Relaxed crystal structures

EuCl2·2H2O (C2/m), relaxed in r2SCAN+D3:
{"group": "C2/m", "cell": {"a": 7.569, "b": 9.184, "c": 4.236, "beta": 98.86}, "sites": [["Eu", "2a", 0, 0, 0], ["O", "4g", 0, 0.2703, 0], ["H", "8j", 0.0706, 0.3345, 0.1529], ["Cl", "4i", 0.2585, 0, 0.5653]]}

MgCl2·2H2O (C2/m), relaxed in r2SCAN+D3:
{"group": "C2/m", "cell": {"a": 7.219, "b": 8.468, "c": 3.63, "beta": 98.49}, "sites": [["Mg", "2a", 0, 0, 0], ["O", "4g", 0, 0.2385, 0], ["H", "8j", 0.0838, 0.3071, 0.1624], ["Cl", "4i", 0.2444, 0, 0.5563]]}

LiCl·H2O (Cmcm), relaxed in r2SCAN+D3:
{"group": "Cmcm", "cell": {"a": 7.527, "b": 7.59, "c": 7.544}, "sites": [["Li", "4a", 0, 0, 0], ["Li", "4c", 0, 0.3174, 0.25], ["O", "8f", 0, 0.2663, 0.9925], ["H", "16h", 0.1012, 0.3163, 0.9286], ["Cl", "8g", 0.2378, 0.0237, 0.25]]}

SrCl2·2H2O (C2/c), relaxed in r2SCAN+D3:
{"group": "C2/c", "cell": {"a": 11.681, "b": 6.367, "c": 6.632, "beta": 106.6}, "sites": [["Sr", "4e", 0, 0.2605, 0.25], ["Cl", "8f", 0.147, 0.0928, 0.6582], ["O", "8f", 0.1096, 0.5833, 0.4746], ["H", "8f", 0.1901, 0.5479, 0.5602], ["H", "8f", 0.122, 0.6962, 0.3815]]}

LiCl·6H2O (R-3), relaxed in r2SCAN+D3:
{"group": "R-3", "cell": {"a": 8.397, "c": 7.93}, "sites": [["Li", "3a", 0, 0, 0], ["Cl", "3b", 0, 0, 0.5], ["O", "18f", 0.1666, 0.2315, 0.1552], ["H", "18f", 0.1045, 0.3028, 0.1516], ["H", "18f", 0.1443, 0.1818, 0.2689]]}

LiI·6H2O (R-3), relaxed in r2SCAN+D3:
{"group": "R-3", "cell": {"a": 8.701, "c": 9.113}, "sites": [["Li", "3a", 0, 0, 0], ["I", "3b", 0, 0, 0.5], ["O", "18f", 0.1981, 0.2066, 0.1267], ["H", "18f", 0.1857, 0.3089, 0.1477], ["H", "18f", 0.2179, 0.1686, 0.2208]]}

LiCl·6H2O (P-1), relaxed in r2SCAN+D3:
{"group": "P-1", "cell": {"a": 6.713, "b": 4.945, "c": 5.457, "alpha": 89.6, "beta": 94.98, "gamma": 112.31}, "sites": [["Li", "1a", 0, 0, 0], ["Cl", "1h", 0.5, 0.5, 0.5], ["O", "2i", 0.9632, 0.2312, 0.3315], ["O", "2i", 0.2376, 0.9113, 0.2215], ["O", "2i", 0.2145, 0.4303, 0.9346], ["H", "2i", 0.1167, 0.3291, 0.3807], ["H", "2i", 0.8955, 0.1771, 0.4859], ["H", "2i", 0.3634, 0.0779, 0.2874], ["H", "2i", 0.2867, 0.763, 0.1643], ["H", "2i", 0.3264, 0.4257, 0.8347], ["H", "2i", 0.1416, 0.5351, -0.169]]}

LiCl·6H2O (Fmm2), relaxed in r2SCAN+D3:
{"group": "Fmm2", "cell": {"a": 4.724, "b": 4.849, "c": 26.64}, "sites": [["Cl", "4a", 0, 0, 0.5], ["Li", "4a", 0, 0, 0.0342], ["O", "4a", 0, 0, 0.1028], ["O", "4a", 0, 0, 0.6642], ["O", "4a", 0, 0, 0.2268], ["O", "4a", 0, 0, 0.7892], ["O", "4a", 0, 0, 0.3518], ["O", "4a", 0, 0, 0.9136], ["H", "8d", 0.1669, 0, 0.1243], ["H", "8c", 0, 0.1602, 0.6864], ["H", "8d", 0.1643, 0, 0.249], ["H", "8c", 0, 0.1603, 0.8113], ["H", "8d", 0.1645, 0, 0.374], ["H", "8c", 0, 0.1576, 0.9364]]}

LiCl·6H2O (I-4), relaxed in r2SCAN+D3:
{"group": "I-4", "cell": {"a": 3.555, "c": 22.963}, "sites": [["Li", "2a", 0, 0, 0], ["Cl", "2d", 0, 0.5, 0.75], ["O", "4f", 0, 0.5, 0.0416], ["O", "4f", 0.5, 0, 0.1042], ["O", "4f", 0, 0.5, 0.1657], ["H", "8g", 0.1894, 0.6008, 0.0684], ["H", "8g", 0.6639, 0.8568, 0.1306], ["H", "8g", 0.1549, 0.6486, 0.1927]]}

LiCl·6H2O (P-4), relaxed in r2SCAN+D3:
{"group": "P-4", "cell": {"a": 3.677, "c": 11.748}, "sites": [["Li", "1a", 0, 0, 0], ["Cl", "1d", 0.5, 0.5, 0.5], ["O", "2g", 0, 0.5, 0.0704], ["O", "2f", 0.5, 0.5, 0.2297], ["O", "2e", 0, 0, 0.3359], ["H", "4h", 0.2043, 0.5278, 0.1247], ["H", "4h", 0.6322, 0.67, 0.2793], ["H", "4h", 0.1381, 0.8457, 0.3885]]}

LiCl·6H2O (C2), relaxed in r2SCAN+D3:
{"group": "I2", "cell": {"a": 3.655, "b": 24.263, "c": 3.405, "beta": 92.05}, "sites": [["Li", "2a", 0, 0, 0], ["Cl", "2b", 0.5, 0.944, 0], ["O", "2b", 0, 0.047, 0.5], ["O", "2b", 0.5, 0.1093, 0], ["O", "2b", 0, 0.1724, 0.5], ["O", "2b", 0.5, 0.2348, 0], ["O", "2b", 0, 0.2981, 0.5], ["O", "2b", 0.5, 0.3592, 0], ["H", "4c", 0.1894, 0.0717, 0.6077], ["H", "4c", 0.6619, 0.1339, 0.8602], ["H", "4c", 0.1598, 0.197, 0.6557], ["H", "4c", 0.6528, 0.2593, 0.8479], ["H", "4c", 0.1597, 0.3226, 0.6578], ["H", "4c", 0.6532, 0.3845, 0.8552]]}

EuCl2·2H2O (C2/c), relaxed in r2SCAN+D3:
{"group": "C2/c", "cell": {"a": 11.678, "b": 6.329, "c": 6.6, "beta": 106.58}, "sites": [["Eu", "4e", 0, 0.2568, 0.25], ["Cl", "8f", 0.1468, 0.0921, 0.6573], ["O", "8f", 0.1091, 0.5825, 0.4744], ["H", "8f", 0.1895, 0.5462, 0.5605], ["H", "8f", 0.1219, 0.6958, 0.3807]]}

LiCl·6H2O (C2), relaxed in r2SCAN:
{"group": "I2", "cell": {"a": 3.697, "b": 24.417, "c": 3.44, "beta": 92.18}, "sites": [["Li", "2a", 0, 0, 0], ["Cl", "2b", 0.5, 0.9447, 0], ["O", "2b", 0, 0.0472, 0.5], ["O", "2b", 0.5, 0.1097, 0], ["O", "2b", 0, 0.1728, 0.5], ["O", "2b", 0.5, 0.2352, 0], ["O", "2b", 0, 0.2987, 0.5], ["O", "2b", 0.5, 0.3597, 0], ["H", "4c", 0.1882, 0.0717, 0.6046], ["H", "4c", 0.6601, 0.1342, 0.8626], ["H", "4c", 0.1582, 0.1973, 0.6538], ["H", "4c", 0.6508, 0.2596, 0.85], ["H", "4c", 0.158, 0.3229, 0.656], ["H", "4c", 0.6517, 0.3848, 0.8573]]}
